Relaxed structures: Im-3m Na(110) on Pm-3n Mo3Si(110)

8 cells of Na(110) on 3 of Mo3Si(110), with [001] along [1-11]; the film is strained by +1.1% and +1.1% in the plane and −0.8% along its normal. The learned potential PET-MAD placed the film on the substrate, for up to three pairs of terminations. DFT then relaxed up to 6 Å on each side of the interface, with the rest of the substrate held and the rest of the film rigid, and the same atoms of each slab alone.

The interface (Mo72Na32Si24), relaxed in r2SCAN+rVV10:
128
Lattice="4.8845 6.9077 0 -9.7689 6.9077 0 0 0 38.4" pbc="T T F"
Mo -4.852 4.108 7.459
Mo 0.033 4.108 7.459
Mo -7.301 6.247 7.463
Mo -2.416 6.247 7.463
Mo 2.468 6.247 7.463
Mo -4.852 11.016 7.459
Mo -1.222 1.735 8.321
Mo -8.551 8.627 8.319
Mo -6.106 8.642 8.321
Mo -3.667 8.627 8.319
Mo -1.222 8.642 8.321
Mo 1.218 8.627 8.319
Mo -2.442 4.37 8.909
Mo 2.443 4.37 8.909
Mo -4.885 5.992 8.909
Mo -0.001 5.991 8.909
Mo -2.442 11.278 8.909
Mo -4.885 12.899 8.909
Si -4.882 3.455 9.93
Si 0.002 3.455 9.93
Si -7.325 6.909 9.928
Si -2.441 6.909 9.928
Si 2.444 6.909 9.928
Si -4.882 10.362 9.93
Mo 0 0.836 10.738
Mo -2.441 2.617 10.738
Mo -4.884 7.744 10.738
Mo 0 7.744 10.738
Mo -7.325 9.525 10.738
Mo -2.441 9.525 10.738
Mo -6.107 5.18 11.586
Mo -3.665 5.179 11.585
Mo -1.222 5.18 11.586
Mo 1.22 5.179 11.585
Mo 3.662 5.18 11.586
Mo -3.665 12.087 11.585
Mo 0 2.59 12.452
Mo -7.327 7.771 12.452
Mo -2.442 7.771 12.452
Mo 2.442 7.771 12.452
Mo -4.884 9.498 12.452
Mo 0 9.498 12.452
Si 0 0 13.315
Si -2.442 3.454 13.315
Si 2.442 3.454 13.315
Si -4.884 6.908 13.315
Si 0 6.908 13.315
Si -2.442 10.361 13.315
Mo -4.884 4.317 14.179
Mo 0 4.317 14.179
Mo -7.327 6.044 14.179
Mo -2.442 6.044 14.179
Mo 2.442 6.044 14.179
Mo -4.884 11.225 14.179
Mo -1.219 1.727 15.018
Mo 1.221 1.727 15.027
Mo -6.108 8.636 15.019
Mo -3.664 8.634 15.028
Mo -1.221 8.636 15.017
Mo 1.22 8.638 15.028
Mo -2.441 4.311 15.884
Mo 2.443 4.31 15.883
Mo -4.886 6.053 15.884
Mo -0.005 6.055 15.886
Mo -2.441 11.215 15.887
Mo -4.886 12.96 15.884
Si -0.003 3.455 16.763
Si -7.325 6.906 16.762
Si -2.44 6.913 16.761
Si 2.442 6.909 16.75
Si -4.885 10.361 16.756
Si -0.006 10.358 16.761
Mo 0.003 0.946 17.613
Mo -2.44 2.505 17.603
Mo -4.889 7.859 17.605
Mo -0.004 7.869 17.613
Mo -7.329 9.419 17.609
Mo -2.44 9.404 17.617
Mo -6.109 5.165 18.44
Mo -3.664 5.18 18.431
Mo -1.22 5.194 18.443
Mo 1.219 5.19 18.441
Mo 3.662 5.183 18.433
Mo -3.664 12.081 18.447
Mo 2.454 7.616 19.343
Mo -0.006 2.72 19.37
Mo -7.318 7.646 19.358
Mo -2.455 7.617 19.399
Mo -4.905 9.656 19.351
Mo 0.011 9.658 19.393
Si 0.019 0.105 20.013
Si -2.418 3.365 19.979
Si -4.908 6.989 19.978
Si 0.012 7.04 19.99
Si -2.459 10.225 20.001
Si -7.346 10.268 20.007
Na -0.004 4.811 21.768
Na -7.214 5.559 21.761
Na -3.604 5.202 21.875
Na -5.965 12.013 21.883
Na 2.503 8.501 22.315
Na -8.478 8.624 22.296
Na -4.699 8.733 22.315
Na -1.124 8.666 22.292
Na -1.01 3.421 25.139
Na -4.648 3.472 25.148
Na -2.402 6.82 25.125
Na -6.031 6.854 25.125
Na -7.104 10.368 25.125
Na -3.395 10.411 25.113
Na 1.233 6.788 25.153
Na -4.827 13.74 25.152
Na -2.319 1.686 28.137
Na -7.204 5.14 28.137
Na -3.54 5.14 28.137
Na 0.123 5.14 28.137
Na -8.425 8.594 28.137
Na -4.761 8.594 28.137
Na -1.098 8.594 28.137
Na -5.983 12.048 28.137
Na -4.761 3.417 31.07
Na -1.098 3.417 31.07
Na -9.646 6.871 31.07
Na -5.982 6.871 31.07
Na -2.319 6.871 31.07
Na 1.344 6.871 31.07
Na -7.204 10.325 31.07
Na -3.54 10.325 31.07

The strained slab of Im-3m Na(110) alone (Na32), relaxed in r2SCAN+rVV10:
32
Lattice="4.8845 6.9077 0 -9.7689 6.9077 0 0 0 22.4" pbc="T T F"
Na -2.307 1.67 6.826
Na -7.203 5.117 6.828
Na -3.54 5.121 6.827
Na 0.114 5.119 6.82
Na -8.422 8.574 6.834
Na -4.753 8.582 6.832
Na -1.091 8.579 6.837
Na -5.988 12.036 6.825
Na -4.757 3.398 9.72
Na -1.093 3.393 9.715
Na -9.652 6.845 9.716
Na -5.989 6.846 9.713
Na -2.319 6.841 9.714
Na 1.339 6.847 9.709
Na -7.198 10.304 9.712
Na -3.537 10.299 9.721
Na -2.327 1.673 12.647
Na -7.212 5.127 12.647
Na -3.548 5.127 12.647
Na 0.115 5.127 12.647
Na -8.433 8.581 12.647
Na -4.769 8.581 12.647
Na -1.106 8.581 12.647
Na -5.99 12.035 12.647
Na -4.769 3.404 15.58
Na -1.106 3.404 15.58
Na -9.653 6.858 15.58
Na -5.99 6.858 15.58
Na -2.327 6.858 15.58
Na 1.336 6.858 15.58
Na -7.211 10.312 15.58
Na -3.548 10.312 15.58

The interface (Mo72Na32Si24), relaxed in r2SCAN+rVV10:
128
Lattice="4.8845 6.9077 0 -9.7689 6.9077 0 0 0 38.4" pbc="T T F"
Si -4.877 6.823 7.171
Si 0.007 6.823 7.171
Si -4.877 13.731 7.171
Mo -4.878 4.251 7.932
Mo 0.006 4.251 7.932
Mo -7.321 6.243 7.869
Mo -2.437 6.243 7.869
Mo 2.447 6.243 7.869
Mo -4.878 11.159 7.932
Mo -1.197 1.677 8.799
Mo -8.566 8.586 8.802
Mo -6.082 8.585 8.799
Mo -3.682 8.586 8.802
Mo -1.197 8.585 8.799
Mo 1.203 8.586 8.802
Mo -2.442 4.346 9.441
Mo 2.442 4.346 9.441
Mo -2.442 11.253 9.441
Mo -4.885 5.957 9.595
Mo 0 5.957 9.595
Mo -4.885 12.865 9.595
Si 0 3.431 10.44
Si -7.326 6.879 10.45
Si -2.441 6.879 10.45
Si 2.443 6.879 10.45
Si -4.884 10.339 10.44
Si 0 10.339 10.44
Mo 0 0.858 11.303
Mo -2.442 2.606 11.263
Mo -4.884 7.766 11.303
Mo 0 7.766 11.303
Mo -7.326 9.514 11.263
Mo -2.442 9.514 11.263
Mo -6.111 5.164 12.149
Mo -3.661 5.163 12.148
Mo -1.227 5.164 12.149
Mo 1.223 5.163 12.148
Mo -6.111 12.072 12.149
Mo -3.661 12.07 12.148
Mo 0 2.59 13.003
Mo -7.327 7.771 13.003
Mo -2.442 7.771 13.003
Mo 2.442 7.771 13.003
Mo -4.884 9.498 13.003
Mo 0 9.498 13.003
Si 0 0 13.867
Si -2.442 3.454 13.867
Si 2.442 3.454 13.867
Si -4.884 6.908 13.867
Si 0 6.908 13.867
Si -2.442 10.361 13.867
Mo -4.884 4.317 14.73
Mo 0 4.317 14.73
Mo -7.327 6.044 14.73
Mo -2.442 6.044 14.73
Mo 2.442 6.044 14.73
Mo -4.884 11.225 14.73
Mo -1.213 1.718 15.587
Mo 1.213 1.718 15.587
Mo -6.096 8.626 15.583
Mo -3.67 8.627 15.588
Mo -1.212 8.623 15.583
Mo 1.215 8.623 15.589
Mo -2.441 4.295 16.428
Mo 2.442 4.301 16.434
Mo -2.446 11.203 16.423
Mo -4.884 6.07 16.458
Mo 0 6.067 16.463
Mo -4.89 12.976 16.464
Si 0.005 3.402 17.291
Si -7.329 6.899 17.26
Si -2.444 6.897 17.268
Si 2.443 6.891 17.278
Si -4.894 10.307 17.303
Si -0.001 10.313 17.279
Mo -7.322 9.394 18.15
Mo -2.439 2.49 18.16
Mo -2.445 9.398 18.15
Mo -0.003 7.779 18.348
Mo -0.005 0.872 18.357
Mo -4.886 7.78 18.363
Mo -1.24 5.148 18.89
Mo -6.127 5.16 18.877
Mo -3.632 5.155 18.895
Mo 1.242 5.161 18.924
Mo -6.121 12.059 18.932
Mo -3.645 12.053 18.882
Mo -7.32 7.656 19.767
Mo -2.432 7.686 19.778
Mo 2.454 7.669 19.791
Mo -0.008 2.891 19.882
Mo -4.867 9.752 19.928
Mo -0.006 9.784 19.854
Si -7.331 10.25 20.527
Si -2.413 10.321 20.541
Si -2.467 3.352 20.576
Na -4.976 5.637 21.798
Na -4.222 12.433 21.911
Na -1.13 5.59 22.017
Na 2.156 5.547 22.32
Na 0.58 8.742 22.645
Na -0.61 1.806 22.663
Na -6.635 8.71 22.842
Na -3.134 8.737 22.83
Na -2.891 3.893 25.318
Na -1.658 10.799 25.352
Na 0.738 3.811 25.455
Na -8.173 7.121 25.526
Na -0.795 7.167 25.524
Na -5.355 10.777 25.453
Na -4.478 7.143 25.584
Na 2.838 7.2 25.551
Na -0.667 2.047 28.501
Na -5.552 5.501 28.501
Na -1.889 5.501 28.501
Na 1.775 5.501 28.501
Na -6.773 8.955 28.501
Na -3.11 8.955 28.501
Na 0.554 8.955 28.501
Na -4.331 12.409 28.501
Na -3.109 3.778 31.434
Na 0.554 3.778 31.434
Na -7.994 7.232 31.434
Na -4.33 7.232 31.434
Na -0.667 7.232 31.434
Na 2.996 7.232 31.434
Na -5.552 10.686 31.434
Na -1.888 10.686 31.434
